Relaxed surfaces of SiO2 (Immm)

Miller indices refer to the conventional cell with roughly a = 7.4 Å, b = 14.1 Å, c = 18.8 Å. A slab's termination, or an adsorbate's site, needn't be the most stable one. Unless it was free, the lattice is the bulk crystal's, which may come from another functional.

A (001) slab (72 O and 36 Si atoms), relaxed in r2SCAN:
108
Lattice="7.5076 0 0 0 14.2226 0 0 0 32.718" pbc="T T F"
O 0 3.365 7.276
Si 0 2.718 8.65
O 0 1.022 8.739
O 1.336 10.267 8.887
O 6.171 10.267 8.887
Si 0 11.095 8.978
O 0 12.636 8.992
O 1.288 3.023 9.679
O 6.219 3.023 9.679
Si 0 14.114 9.815
O 3.754 10.123 9.935
O 3.754 3.904 10.066
Si 2.213 9.756 10.2
Si 5.294 9.756 10.2
O 1.755 5.581 10.378
O 5.753 5.581 10.378
O 2.007 8.199 10.417
O 5.5 8.199 10.417
Si 2.207 4.01 10.49
Si 5.301 4.01 10.49
O 1.313 14.012 10.747
O 6.195 14.012 10.747
Si 1.546 6.882 11.275
Si 5.961 6.882 11.275
O 1.577 10.677 11.365
O 5.93 10.677 11.365
O 3.754 0.048 11.64
O 0 7.097 11.688
O 2.1 3.645 12.081
O 5.408 3.645 12.081
Si 2.21 14.132 12.077
Si 5.297 14.132 12.077
O 2.427 6.848 12.622
O 5.08 6.848 12.622
Si 1.531 11.232 12.909
Si 5.976 11.232 12.909
O 2.037 12.757 12.933
O 5.471 12.757 12.933
O 1.762 1.153 12.988
O 5.745 1.153 12.988
Si 1.563 2.737 13.287
Si 5.945 2.737 13.287
O 0 11.134 13.394
Si 3.754 6.789 13.538
O 0 2.999 13.588
O 2.445 10.283 13.813
O 5.063 10.283 13.813
O 3.754 5.463 14.437
O 3.754 8.097 14.493
O 2.424 3.152 14.592
O 5.084 3.152 14.592
Si 3.754 9.704 14.569
Si 3.754 3.958 15.027
O 3.754 10.183 16.085
O 3.754 4.04 16.633
Si 3.754 10.264 17.691
Si 3.754 4.519 18.149
O 2.424 11.071 18.126
O 5.084 11.071 18.126
O 3.754 6.126 18.225
O 3.754 8.759 18.281
O 2.445 3.939 18.905
O 5.063 3.939 18.905
O 0 11.223 19.13
Si 3.754 7.433 19.18
O 0 3.088 19.324
Si 1.563 11.485 19.431
Si 5.945 11.485 19.431
O 1.762 13.07 19.73
O 5.745 13.07 19.73
O 2.037 1.466 19.785
O 5.471 1.466 19.785
Si 1.531 2.99 19.809
Si 5.976 2.99 19.809
O 2.427 7.375 20.096
O 5.08 7.375 20.096
Si 2.21 0.091 20.641
Si 5.297 0.091 20.641
O 2.1 10.577 20.637
O 5.408 10.577 20.637
O 0 7.125 21.03
O 3.754 14.175 21.078
O 1.577 3.545 21.353
O 5.93 3.545 21.353
Si 1.546 7.34 21.443
Si 5.961 7.34 21.443
O 1.313 0.211 21.971
O 6.195 0.211 21.971
Si 2.207 10.212 22.228
Si 5.301 10.212 22.228
O 2.007 6.023 22.301
O 5.5 6.023 22.301
O 1.755 8.641 22.34
O 5.753 8.641 22.34
Si 2.213 4.466 22.518
Si 5.294 4.466 22.518
O 3.754 10.319 22.652
O 3.754 4.099 22.783
Si 0 0.109 22.903
O 1.288 11.199 23.039
O 6.219 11.199 23.039
O 0 1.587 23.726
Si 0 3.128 23.74
O 1.336 3.955 23.831
O 6.171 3.955 23.831
O 0 13.201 23.979
Si 0 11.504 24.068
O 0 10.857 25.442

A (001) slab (72 O and 36 Si atoms), relaxed in r2SCAN with the first 52 atoms held:
108
Lattice="7.5076 0 0 0 14.2226 0 0 0 31.1281" pbc="T T F"
O 1.875 1.297 11.364
O 5.632 1.297 11.364
Si 1.55 2.873 11.441
Si 5.958 2.873 11.441
Si 1.55 11.349 11.441
Si 5.958 11.349 11.441
O 1.875 12.926 11.364
O 5.632 12.926 11.364
O 0 3.095 11.804
Si 3.754 7.111 11.841
O 0 11.127 11.804
O 2.431 3.546 12.598
O 5.076 3.546 12.598
O 2.431 10.677 12.598
O 5.076 10.677 12.598
O 3.754 5.814 12.781
O 3.754 8.409 12.781
Si 3.754 4.256 13.179
Si 3.754 9.966 13.179
O 3.754 4.114 14.769
O 3.754 10.108 14.769
Si 3.754 4.256 16.359
Si 3.754 9.966 16.359
O 3.754 5.814 16.758
O 3.754 8.409 16.758
O 2.431 3.546 16.94
O 5.076 3.546 16.94
O 2.431 10.677 16.94
O 5.076 10.677 16.94
O 0 3.095 17.734
Si 3.754 7.111 17.697
O 0 11.127 17.734
Si 1.55 2.873 18.097
Si 5.958 2.873 18.097
Si 1.55 11.349 18.097
Si 5.958 11.349 18.097
O 1.875 1.297 18.174
O 5.632 1.297 18.174
O 1.875 12.926 18.174
O 5.632 12.926 18.174
O 2.432 7.111 18.621
O 5.075 7.111 18.621
Si 2.204 0 19.07
Si 5.304 0 19.07
O 3.754 0 19.51
O 1.877 3.556 19.519
O 5.631 3.556 19.519
O 0 7.111 19.527
O 1.877 10.667 19.519
O 5.631 10.667 19.519
Si 1.55 7.111 19.967
Si 5.958 7.111 19.967
Si 0 2.856 6.874
Si 0 11.366 6.874
O 0 1.291 7.247
O 0 12.931 7.247
O 1.335 3.567 7.425
O 6.172 3.567 7.425
O 1.335 10.655 7.425
O 6.172 10.655 7.425
Si 0 0 8.214
O 3.754 4.032 8.229
O 3.754 10.191 8.229
Si 2.208 4.248 8.603
Si 5.3 4.248 8.603
Si 2.208 9.975 8.603
Si 5.3 9.975 8.603
O 1.865 5.818 8.663
O 5.643 5.818 8.663
O 1.865 8.405 8.663
O 5.643 8.405 8.663
O 1.325 0 9.122
O 6.182 0 9.122
Si 1.547 7.111 9.572
Si 5.961 7.111 9.572
O 3.754 0 10.022
O 1.867 3.546 10.004
O 5.641 3.546 10.004
O 0 7.111 10.013
O 1.867 10.677 10.004
O 5.641 10.677 10.004
Si 2.208 0 10.478
Si 5.3 0 10.478
O 2.44 7.111 10.901
O 5.068 7.111 10.901
O 1.315 0 20.404
O 6.193 0 20.404
O 1.884 5.812 20.85
O 5.624 5.812 20.85
O 1.884 8.41 20.85
O 5.624 8.41 20.85
Si 2.203 4.236 20.951
Si 5.305 4.236 20.951
Si 2.203 9.987 20.951
Si 5.305 9.987 20.951
Si 0 0 21.346
O 3.754 4.012 21.294
O 3.754 10.211 21.294
O 1.313 3.561 22.089
O 6.194 3.561 22.089
O 1.313 10.662 22.089
O 6.194 10.662 22.089
O 0 1.308 22.259
O 0 12.915 22.259
Si 0 2.856 22.725
Si 0 11.367 22.725
O 0 2.977 24.323
O 0 11.245 24.323
